Relaxed structures: F-43m BeSe(100) on Pm-3m SrMnO3(100)

2 cells of BeSe(100) on 1 of SrMnO3(100), with [001] along [011]; the film is strained by +3.9% and +3.9% in the plane and −3.2% along its normal. The learned potential PET-MAD placed the film on the substrate, for up to three pairs of terminations. DFT then relaxed up to 6 Å on each side of the interface, with the rest of the substrate held and the rest of the film rigid, and the same atoms of each slab alone.

The interface (14 Be, 12 Mn, 36 O, 14 Se and 12 Sr atoms), relaxed in r2SCAN+rVV10:
88
Lattice="5.358 0 0 0 5.358 0 0 0 51.84" pbc="T T F"
O 2.679 2.677 6.677
O 0.002 5.356 6.677
Sr 2.681 0.001 6.812
Sr 0.004 2.681 6.812
Mn 2.68 2.678 8.55
Mn 0.001 5.357 8.55
O 1.341 1.337 8.586
O 4.02 1.339 8.585
O 1.339 4.015 8.586
O 4.018 4.019 8.586
Sr 2.678 0.001 10.496
O 5.357 0 10.477
O 2.679 2.679 10.477
Sr 5.357 2.68 10.495
Mn 0 0 12.38
O 1.339 1.339 12.38
O 4.019 1.339 12.38
Mn 2.679 2.679 12.38
O 1.339 4.019 12.38
O 4.019 4.019 12.38
O 0 0 14.275
Sr 2.679 0 14.275
Sr 0 2.679 14.275
O 2.679 2.679 14.275
Mn 0 0 16.169
O 1.339 1.339 16.169
O 4.019 1.339 16.169
Mn 2.679 2.679 16.169
O 1.339 4.019 16.169
O 4.019 4.019 16.169
O 0 0 18.063
Sr 2.679 0 18.063
Sr 0 2.679 18.063
O 2.679 2.679 18.063
Mn 0 0 19.958
O 1.339 1.339 19.958
O 4.019 1.339 19.958
Mn 2.679 2.679 19.958
O 1.339 4.019 19.958
O 4.019 4.019 19.958
O 0 0 21.852
Sr 2.679 0 21.852
Sr 0 2.679 21.852
O 2.679 2.679 21.852
O 4.013 1.335 23.737
Mn 2.683 2.683 23.735
O 1.346 4.026 23.736
O 4.025 4.014 23.689
Mn 5.354 5.355 23.735
O 1.334 1.347 23.803
O 2.759 2.762 25.627
O 5.278 5.28 25.626
Sr 5.345 2.695 25.66
Sr 2.694 5.345 25.661
O 1.346 1.337 27.356
Mn 0.066 0.068 27.481
O 4.024 1.348 27.472
Mn 2.616 2.618 27.481
O 1.331 4.016 27.473
O 4.01 4.027 27.708
Be 4.014 4.024 29.186
Se 0.049 0.05 30.046
Se 2.629 2.633 30.047
Be 4.018 1.341 31.246
Be 1.338 4.02 31.249
Se 5.353 2.683 32.509
Se 2.682 5.357 32.51
Be 1.341 1.344 33.752
Be 4.02 4.023 33.755
Se 0 0.006 34.996
Se 2.679 2.685 34.996
Be 4.019 1.346 36.243
Be 1.34 4.025 36.243
Se 2.679 0.006 37.49
Se 0 2.685 37.49
Be 1.34 1.346 38.737
Be 4.019 4.025 38.737
Se 0 0.006 39.984
Se 2.679 2.685 39.984
Be 4.019 1.347 41.223
Be 1.341 4.025 41.218
Se 2.681 0.004 42.461
Se 0.004 2.688 42.46
Be 1.34 1.344 43.729
Be 4.019 4.022 43.732
Se 5.274 0.089 45.018
Se 2.763 2.598 45.019
Be 1.342 4.026 45.045

The strained slab of F-43m BeSe(100) alone (14 Be and 14 Se atoms), relaxed in r2SCAN+rVV10:
28
Lattice="5.358 0 0 0 5.358 0 0 0 28.8" pbc="T T F"
Se 0.099 0.11 6.858
Se 2.607 2.618 6.862
Be 4.035 4.04 6.856
Be 4.03 1.362 8.144
Be 1.35 4.043 8.144
Se 2.695 0.02 9.417
Se 0.008 2.706 9.416
Be 1.351 1.363 10.654
Be 4.03 4.042 10.662
Se 0.013 0.021 11.895
Se 2.692 2.7 11.895
Be 4.032 1.361 13.142
Be 1.353 4.04 13.142
Se 2.692 0.021 14.389
Se 0.013 2.7 14.389
Be 1.353 1.361 15.636
Be 4.032 4.04 15.636
Se 0.013 0.021 16.883
Se 2.692 2.7 16.883
Be 4.033 1.362 18.122
Be 1.354 4.041 18.116
Se 2.694 0.019 19.36
Se 0.018 2.703 19.359
Be 1.353 1.36 20.628
Be 4.032 4.037 20.631
Se 5.287 0.105 21.917
Se 2.776 2.613 21.918
Be 1.355 4.041 21.944

The interface (14 Be, 12 Mn, 36 O, 14 Se and 12 Sr atoms), relaxed in r2SCAN+rVV10:
88
Lattice="5.358 0 0 0 5.358 0 0 0 51.84" pbc="T T F"
O 1.342 1.335 6.61
O 4.02 1.34 6.611
O 1.341 4.014 6.61
O 4.022 4.018 6.609
Mn 2.681 2.678 6.678
Mn 0.002 5.356 6.678
Sr 2.68 0.001 8.454
Sr 0.002 2.678 8.454
O 2.679 2.678 8.527
O 0.001 5.356 8.528
O 1.342 1.337 10.423
O 4.02 1.339 10.422
Mn 2.679 2.678 10.428
O 1.337 4.015 10.423
O 4.017 4.02 10.423
Mn 0.001 5.356 10.428
O 0 0 12.325
Sr 2.679 0 12.325
Sr 0 2.679 12.325
O 2.679 2.679 12.325
Mn 0 0 14.219
O 1.339 1.339 14.219
O 4.019 1.339 14.219
Mn 2.679 2.679 14.219
O 1.339 4.019 14.219
O 4.019 4.019 14.219
O 0 0 16.113
Sr 2.679 0 16.113
Sr 0 2.679 16.113
O 2.679 2.679 16.113
Mn 0 0 18.008
O 1.339 1.339 18.008
O 4.019 1.339 18.008
Mn 2.679 2.679 18.008
O 1.339 4.019 18.008
O 4.019 4.019 18.008
O 0 0 19.902
Sr 2.679 0 19.902
Sr 0 2.679 19.902
O 2.679 2.679 19.902
Mn 0 0 21.796
O 1.339 1.339 21.796
O 4.019 1.339 21.796
Mn 2.679 2.679 21.796
O 1.339 4.019 21.796
O 4.019 4.019 21.796
O 0 0.001 23.655
Sr 2.679 0.001 23.675
Sr 0 2.68 23.675
O 2.679 2.679 23.723
Mn 0 0.001 25.636
O 1.35 1.353 25.616
O 4.005 1.353 25.632
Mn 2.679 2.68 25.573
O 1.353 4.008 25.632
O 4.008 4.007 25.616
O 0 0.001 27.411
Sr 2.679 0.002 27.425
Sr 0 2.681 27.425
O 2.679 2.681 27.65
Be 2.678 2.681 29.164
Se 1.325 1.33 30.174
Se 4.03 4.035 30.174
Be 2.677 0.002 31.451
Be 5.356 2.682 31.451
Se 4.024 1.334 32.69
Se 1.329 4.029 32.691
Be 5.355 0.003 33.938
Be 2.676 2.681 33.928
Se 1.337 1.342 35.178
Se 4.016 4.021 35.178
Be 2.676 0.002 36.425
Be 5.355 2.681 36.425
Se 4.016 1.342 37.672
Se 1.337 4.021 37.672
Be 5.355 0.002 38.919
Be 2.676 2.681 38.919
Se 1.337 1.342 40.166
Se 4.016 4.021 40.166
Be 2.677 0.004 41.404
Be 5.356 2.682 41.399
Se 4.02 1.345 42.642
Se 1.338 4.018 42.642
Be 5.355 0.001 43.91
Be 2.676 2.679 43.913
Se 1.42 1.255 45.2
Be -0.001 2.682 45.226
Se 3.931 4.104 45.199
